Relaxed point defects in AgBa2ScO4 (P4/mmm)

Each is one defect in a periodic cell, named by the atoms that it adds and removes. Nearby atoms may have rearranged, and its site needn't be the most stable one. Unless it was free, the lattice is the bulk crystal's, which may come from another functional.

La in place of one Ba atom (Ag18Ba35LaO72Sc18, charge +1), relaxed in r2SCAN:
144
Lattice="0 12.3645 -8.4103 12.3645 0 -8.4103 -12.3645 0 -8.4103" pbc="T T T"
O 0.017 10.323 -21.086
Sc 0 8.247 -21.044
Ba -2.055 6.173 -19.157
Ba 2.058 6.181 -19.153
Ba -6.192 10.31 -19.157
Ba -2.076 10.29 -19.158
Ba 2.059 10.274 -19.151
Ba 6.19 10.293 -19.158
O -0.022 4.141 -18.813
O -4.126 8.242 -18.838
O -0.002 8.278 -18.846
O 4.116 8.278 -18.846
O -8.227 12.346 -18.814
O -0.026 12.34 -18.821
O 4.137 12.347 -18.821
Ag 0.101 0.102 -16.806
Ag 0.097 4.02 -16.806
Ag 4.028 4.029 -16.804
Ag -4.125 8.241 -16.83
Ag -0.006 8.256 -16.836
Ag 4.122 8.253 -16.835
Ag -0.02 12.345 -16.81
Ag 4.135 12.349 -16.811
Ag -4.11 12.36 -16.835
Ag 8.229 12.361 -16.835
O 0.249 0.249 -14.798
O 0.243 3.875 -14.798
O 3.898 3.898 -14.794
O -4.115 4.127 -14.828
O -8.236 8.249 -14.828
O -4.123 8.241 -14.821
O -0.009 8.234 -14.829
O 4.126 8.231 -14.828
O 8.241 8.241 -14.821
O -4.13 12.356 -14.828
O 8.248 12.356 -14.828
Ba -2.024 2.06 -14.509
Ba 2.059 6.144 -14.509
Ba -6.188 6.177 -14.495
Ba -2.081 6.2 -14.498
Ba 6.192 6.194 -14.501
Ba -10.306 10.342 -14.509
Ba -6.167 10.286 -14.498
Ba -2.06 10.306 -14.493
Ba 2.058 10.304 -14.491
Ba 6.175 10.306 -14.493
Ba 10.281 10.283 -14.497
La 2.054 2.055 -14.198
O -2.042 0.019 -12.676
O -2.042 4.1 -12.674
O 6.16 4.1 -12.664
O 0.018 6.16 -12.673
O 4.099 6.161 -12.664
O -8.266 10.323 -12.671
Sc -4.118 0.001 -12.634
Sc -0.001 0 -12.56
Sc 4.117 0.001 -12.566
O 2.057 0.083 -12.578
O -8.242 2.06 -12.605
O -4.12 2.059 -12.623
O 0.082 2.059 -12.577
O 4.033 2.059 -12.583
O 2.058 4.035 -12.582
O -10.306 4.123 -12.605
Sc -8.242 4.123 -12.61
O -6.176 4.122 -12.616
Sc -4.117 4.117 -12.634
Sc 0 4.118 -12.564
Sc 4.116 4.117 -12.57
Sc 8.235 4.116 -12.632
O 10.294 4.122 -12.618
O -8.243 6.189 -12.616
O -4.113 6.18 -12.629
O 8.229 6.179 -12.628
O 12.361 6.188 -12.617
O -10.307 8.245 -12.623
Sc -8.249 8.248 -12.634
Sc -4.124 8.242 -12.618
O -2.063 8.232 -12.628
Sc 0.001 8.236 -12.633
O 2.057 8.238 -12.623
Sc 4.115 8.236 -12.632
O 6.178 8.23 -12.628
Sc 8.238 8.24 -12.618
O -6.186 8.252 -12.629
O 10.301 8.25 -12.628
O -4.134 10.304 -12.628
O -0.004 10.295 -12.618
O 4.121 10.295 -12.618
O 8.249 10.302 -12.629
O -2.07 12.362 -12.617
Sc -0.005 12.361 -12.609
O 2.058 12.361 -12.604
Sc 4.122 12.361 -12.61
O 6.188 12.362 -12.617
Ba -10.303 2.061 -10.737
Ba -6.184 2.059 -10.743
Ba -2.091 2.06 -10.741
Ba 6.206 2.061 -10.74
Ba 10.303 2.06 -10.744
Ba -6.191 6.174 -10.747
Ba -2.073 6.192 -10.748
Ba 2.06 6.207 -10.741
Ba 6.189 6.19 -10.745
Ba -2.054 10.31 -10.748
Ba 2.059 10.303 -10.744
Ba 2.062 2.061 -10.619
O -4.089 0 -10.436
O 8.207 0.002 -10.435
O -8.229 4.138 -10.403
O -4.087 4.12 -10.436
O -0.022 4.142 -10.411
O 4.134 4.136 -10.409
O 8.21 4.119 -10.435
O -4.126 8.242 -10.428
O -0.002 8.209 -10.435
O 4.115 8.212 -10.434
O -0.022 12.344 -10.403
Ag -8.343 0.095 -8.395
Ag -4.111 4.123 -8.425
Ag -0.017 4.136 -8.4
Ag 4.135 4.135 -8.399
Ag 8.231 4.124 -8.425
Ag -4.124 8.241 -8.42
Ag -0.005 8.229 -8.425
Ag 4.123 8.231 -8.425
O 0 -0.001 -6.396
O 4.12 -0.001 -6.396
O -8.482 0.235 -6.387
O -4.133 4.126 -6.418
O 0.001 4.118 -6.396
O 4.122 4.121 -6.395
O -0.009 8.247 -6.418
Ba -6.222 2.06 -6.098
Ba -2.062 2.059 -6.08
Ba 2.059 2.06 -6.068
Ba 6.179 2.06 -6.082
Ba -2.06 6.177 -6.082
Ba 2.059 6.18 -6.081
O -6.205 0.019 -4.26
Sc -4.13 0.002 -4.222
O -4.127 2.059 -4.213
O -0.004 2.06 -4.194
Sc -0.005 4.123 -4.199
